Relaxed crystal structures

BaLa2CoS5 (I4/mcm), relaxed in PBE:
{"group": "I4/mcm", "cell": {"a": 7.983, "c": 13.532}, "sites": [["Ba", "4a", 0, 0, 0.25], ["La", "8h", 0.1646, 0.6646, 0], ["Co", "4b", 0, 0.5, 0.25], ["S", "4c", 0, 0, 0], ["S", "16l", 0.1463, 0.6463, 0.3622]]}

La3MnN5 (I4/mcm), relaxed in PBE:
{"group": "I4/mcm", "cell": {"a": 6.887, "c": 11.194}, "sites": [["La", "4a", 0, 0, 0.25], ["La", "8h", 0.1761, 0.6761, 0], ["Mn", "4b", 0, 0.5, 0.25], ["N", "4c", 0, 0, 0], ["N", "16l", 0.1408, 0.6408, 0.3435]]}

La3MnON4 (I4/mcm), relaxed in PBE:
{"group": "I4/mcm", "cell": {"a": 6.833, "c": 11.272}, "sites": [["La", "4a", 0, 0, 0.25], ["La", "8h", 0.1742, 0.6742, 0], ["Mn", "4b", 0, 0.5, 0.25], ["O", "4c", 0, 0, 0], ["N", "16l", 0.1422, 0.6422, 0.3481]]}

Ba3CrS5 (I4/mcm), relaxed in PBE:
{"group": "I4/mcm", "cell": {"a": 8.523, "c": 13.585}, "sites": [["Ba", "4a", 0, 0, 0.25], ["Ba", "8h", 0.1648, 0.6648, 0], ["Cr", "4b", 0, 0.5, 0.25], ["S", "4c", 0, 0, 0], ["S", "16l", 0.1431, 0.6431, 0.3466]]}

KLa2VS5 (I4/mcm), relaxed in PBE:
{"group": "I4/mcm", "cell": {"a": 8.083, "c": 13.57}, "sites": [["K", "4a", 0, 0, 0.25], ["La", "8h", 0.1668, 0.6668, 0], ["V", "4b", 0, 0.5, 0.25], ["S", "4c", 0, 0, 0], ["S", "16l", 0.1427, 0.6427, 0.3641]]}

Sr3CrO5 (I4/mcm), relaxed in PBE:
{"group": "I4/mcm", "cell": {"a": 6.928, "c": 11.378}, "sites": [["Sr", "4a", 0, 0, 0.25], ["Sr", "8h", 0.1808, 0.6808, 0], ["Cr", "4b", 0, 0.5, 0.25], ["O", "4c", 0, 0, 0], ["O", "16l", 0.1407, 0.6407, 0.3475]]}

Ba3FeO5 (I4/mcm), relaxed in PBE:
{"group": "I4/mcm", "cell": {"a": 7.305, "c": 11.861}, "sites": [["Ba", "4a", 0, 0, 0.25], ["Ba", "8h", 0.1777, 0.6777, 0], ["Fe", "4b", 0, 0.5, 0.25], ["O", "4c", 0, 0, 0], ["O", "16l", 0.1342, 0.6342, 0.3465]]}

KLa2VO5 (I4/mcm), relaxed in PBE:
{"group": "I4/mcm", "cell": {"a": 6.981, "c": 11.54}, "sites": [["K", "4a", 0, 0, 0.25], ["La", "8h", 0.184, 0.684, 0], ["V", "4b", 0, 0.5, 0.25], ["O", "4c", 0, 0, 0], ["O", "16l", 0.1335, 0.6335, 0.3645]]}

Sr3VO4F (I4/mcm), relaxed in PBE:
{"group": "I4/mcm", "cell": {"a": 6.802, "c": 11.743}, "sites": [["Sr", "4a", 0, 0, 0.25], ["Sr", "8h", 0.1684, 0.6684, 0], ["V", "4b", 0, 0.5, 0.25], ["F", "4c", 0, 0, 0], ["O", "16l", 0.1459, 0.6459, 0.3577]]}

SrCa2CrO5 (I4/mcm), relaxed in PBE:
{"group": "I4/mcm", "cell": {"a": 6.641, "c": 11.147}, "sites": [["Sr", "4a", 0, 0, 0.25], ["Ca", "8h", 0.1849, 0.6849, 0], ["Cr", "4b", 0, 0.5, 0.25], ["O", "4c", 0, 0, 0], ["O", "16l", 0.1435, 0.6435, 0.3523]]}

BaLa2CoO5 (I4/mcm), relaxed in PBE:
{"group": "I4/mcm", "cell": {"a": 6.908, "c": 11.718}, "sites": [["Ba", "4a", 0, 0, 0.25], ["La", "8h", 0.1768, 0.6768, 0], ["Co", "4b", 0, 0.5, 0.25], ["O", "4c", 0, 0, 0], ["O", "16l", 0.1426, 0.6426, 0.3668]]}

BaLa2NiO5 (I4/mcm), relaxed in PBE:
{"group": "I4/mcm", "cell": {"a": 6.888, "c": 11.746}, "sites": [["Ba", "4a", 0, 0, 0.25], ["La", "8h", 0.1752, 0.6752, 0], ["Ni", "4b", 0, 0.5, 0.25], ["O", "4c", 0, 0, 0], ["O", "16l", 0.1387, 0.6387, 0.3688]]}

Ba3VO5 (I4/mcm), relaxed in PBE:
{"group": "I4/mcm", "cell": {"a": 7.34, "c": 11.885}, "sites": [["Ba", "4a", 0, 0, 0.25], ["Ba", "8h", 0.1822, 0.6822, 0], ["V", "4b", 0, 0.5, 0.25], ["O", "4c", 0, 0, 0], ["O", "16l", 0.1359, 0.6359, 0.343]]}
